Relaxed crystal structures

Ni17O4(AsO6)2(AsO4)4 (P2/m), relaxed in r2SCAN+U:
{"group": "P2/m", "cell": {"a": 9.832, "b": 5.972, "c": 10.279, "beta": 110.58}, "sites": [["Ni", "1a", 0, 0, 0], ["Ni", "2m", 0.2607, 0, 0.7516], ["Ni", "2n", 0.2681, 0.5, 0.2559], ["Ni", "4o", 0.0002, 0.2566, 0.7425], ["Ni", "4o", 0.2563, 0.2562, 0.5042], ["Ni", "4o", 0.2641, 0.2486, 0.0047], ["As", "1b", 0, 0.5, 0], ["As", "1c", 0, 0, 0.5], ["As", "2m", 0.4255, 0, 0.3108], ["As", "2n", 0.4215, 0.5, 0.8081], ["O", "2m", 0.1148, 0, 0.3895], ["O", "2m", 0.1297, 0, 0.8782], ["O", "2m", 0.3704, 0, 0.1349], ["O", "2m", 0.3864, 0, 0.6277], ["O", "2n", 0.1156, 0.5, 0.8914], ["O", "2n", 0.1396, 0.5, 0.3677], ["O", "2n", 0.3714, 0.5, 0.6341], ["O", "2n", 0.389, 0.5, 0.1279], ["O", "4o", 0.1146, 0.2799, 0.1109], ["O", "4o", 0.118, 0.212, 0.6145], ["O", "4o", 0.3716, 0.2337, 0.3702], ["O", "4o", 0.371, 0.2647, 0.8695]]}

NiMn4O5 (R-3m), relaxed in r2SCAN+U:
{"group": "R-3m", "cell": {"a": 3.1, "c": 38.012}, "sites": [["Ni", "3a", 0, 0, 0], ["Mn", "6c", 0, 0, 0.3975], ["Mn", "6c", 0, 0, 0.2008], ["O", "6c", 0, 0, 0.3029], ["O", "6c", 0, 0, 0.0983], ["O", "3b", 0, 0, 0.5]]}

CdNiO2 (R-3m), relaxed in r2SCAN+U:
{"group": "R-3m", "cell": {"a": 3.132, "c": 15.549}, "sites": [["Cd", "3a", 0, 0, 0], ["Ni", "3b", 0, 0, 0.5], ["O", "6c", 0, 0, 0.2393]]}

Pr8Ni4O17 (C2), relaxed in r2SCAN+U:
{"group": "C2", "cell": {"a": 11.013, "b": 10.753, "c": 6.872, "beta": 114.01}, "sites": [["Ni", "2a", 0, 0.9969, 0], ["Ni", "2a", 0, 0.4994, 0], ["Ni", "4c", 0.2485, 0.7523, 0.9943], ["Pr", "4c", 0.1842, 0.0056, 0.7075], ["Pr", "4c", 0.4277, 0.7447, 0.7132], ["Pr", "4c", 0.4228, 0.2528, 0.722], ["Pr", "4c", 0.6812, 0.9992, 0.7272], ["O", "2b", 0, 0.12, 0.5], ["O", "4c", 0.121, 0.9818, 0.3251], ["O", "4c", 0.3044, 0.7762, 0.335], ["O", "4c", 0.3249, 0.2432, 0.3506], ["O", "4c", 0.5872, 0.0011, 0.3418], ["O", "4c", 0.1179, 0.876, 0.9475], ["O", "4c", 0.8763, 0.1269, 0.0195], ["O", "4c", 0.3724, 0.1286, 0.996], ["O", "4c", 0.6216, 0.8718, -0.0146]]}

Pr8Ni4O17 (C2), relaxed in r2SCAN:
{"group": "C2", "cell": {"a": 10.99, "b": 10.716, "c": 6.866, "beta": 113.96}, "sites": [["Ni", "2a", 0, 0.9969, 0], ["Ni", "2a", 0, 0.4996, 0], ["Ni", "4c", 0.2483, 0.7527, 0.9947], ["Pr", "4c", 0.1844, 0.0066, 0.7078], ["Pr", "4c", 0.4274, 0.7445, 0.7142], ["Pr", "4c", 0.4242, 0.2529, 0.7224], ["Pr", "4c", 0.6813, 0.9993, 0.7279], ["O", "2b", 0, 0.121, 0.5], ["O", "4c", 0.1202, 0.9826, 0.3243], ["O", "4c", 0.3032, 0.7756, 0.334], ["O", "4c", 0.3262, 0.2441, 0.3495], ["O", "4c", 0.5872, 0.0013, 0.3412], ["O", "4c", 0.1186, 0.877, 0.9484], ["O", "4c", 0.876, 0.1275, 0.018], ["O", "4c", 0.3724, 0.1287, 0.9958], ["O", "4c", 0.6208, 0.8716, 0.9836]]}

BiNiO3 (P-1), relaxed in r2SCAN+U:
{"group": "P-1", "cell": {"a": 5.403, "b": 5.666, "c": 7.734, "alpha": 92.12, "beta": 90.04, "gamma": 91.71}, "sites": [["Bi", "2i", 0.0086, 0.0549, 0.2311], ["Bi", "2i", 0.5109, 0.4406, 0.7227], ["Ni", "1d", 0.5, 0, 0], ["Ni", "1c", 0, 0.5, 0], ["Ni", "1f", 0.5, 0, 0.5], ["Ni", "1g", 0, 0.5, 0.5], ["O", "2i", 0.8566, 0.4651, 0.2506], ["O", "2i", 0.3933, 0.0781, 0.7589], ["O", "2i", 0.8341, 0.172, 0.9694], ["O", "2i", 0.3169, 0.3342, 0.0859], ["O", "2i", 0.2151, 0.7699, 0.4128], ["O", "2i", 0.6719, 0.6874, 0.5435]]}

La4Ni2O9 (P2/c), relaxed in r2SCAN+U:
{"group": "P2/n", "cell": {"a": 5.495, "b": 5.512, "c": 12.666, "beta": 90.37}, "sites": [["Ni", "2a", 0, 0, 0], ["Ni", "2b", 0.5, 0.5, 0], ["La", "4g", 0.995, 0.0001, 0.3574], ["La", "4g", 0.5018, 0.495, 0.356], ["O", "4g", 0.2446, 0.245, 0.0005], ["O", "4g", 0.7548, 0.2418, 0.0217], ["O", "4g", 0.0505, 0.9515, 0.1516], ["O", "4g", 0.4501, 0.5571, 0.1603], ["O", "2f", 0.75, 0.2438, 0.25]]}

NiMn4O5 (I4/m), relaxed in r2SCAN+U:
{"group": "I4/m", "cell": {"a": 6.946, "c": 4.385}, "sites": [["Ni", "2a", 0, 0, 0], ["Mn", "8h", 0.202, 0.3997, 0], ["O", "2b", 0, 0, 0.5], ["O", "8h", 0.2915, 0.0938, 0]]}

La3Ni2O7 (Cmcm), relaxed in r2SCAN+U:
{"group": "Cmcm", "cell": {"a": 20.245, "b": 5.532, "c": 5.431}, "sites": [["La", "4c", 0, 0.2488, 0.25], ["La", "8g", 0.1796, 0.261, 0.25], ["Ni", "8g", 0.0973, 0.752, 0.25], ["O", "4c", 0, 0.8146, 0.25], ["O", "8e", 0.1085, 0, 0], ["O", "8e", 0.4129, 0, 0], ["O", "8g", 0.2038, 0.7031, 0.25]]}

La3Ni2O7 (P21/m), relaxed in r2SCAN+U:
{"group": "P2_1/m", "cell": {"a": 5.496, "b": 5.397, "c": 10.638, "beta": 105.47}, "sites": [["Ni", "2e", 0.3472, 0.25, 0.1922], ["Ni", "2e", 0.8417, 0.75, 0.194], ["La", "2e", 0.7494, 0.25, -0.0009], ["La", "2e", 0.5817, 0.25, 0.6398], ["La", "2e", 0.9405, 0.25, 0.3608], ["O", "2e", 0.3137, 0.25, -0.0032], ["O", "2e", 0.4042, 0.25, 0.4121], ["O", "2e", 0.0046, 0.25, 0.594], ["O", "4f", 0.6017, 0.495, 0.2183], ["O", "4f", 0.091, 0.4953, 0.1741]]}
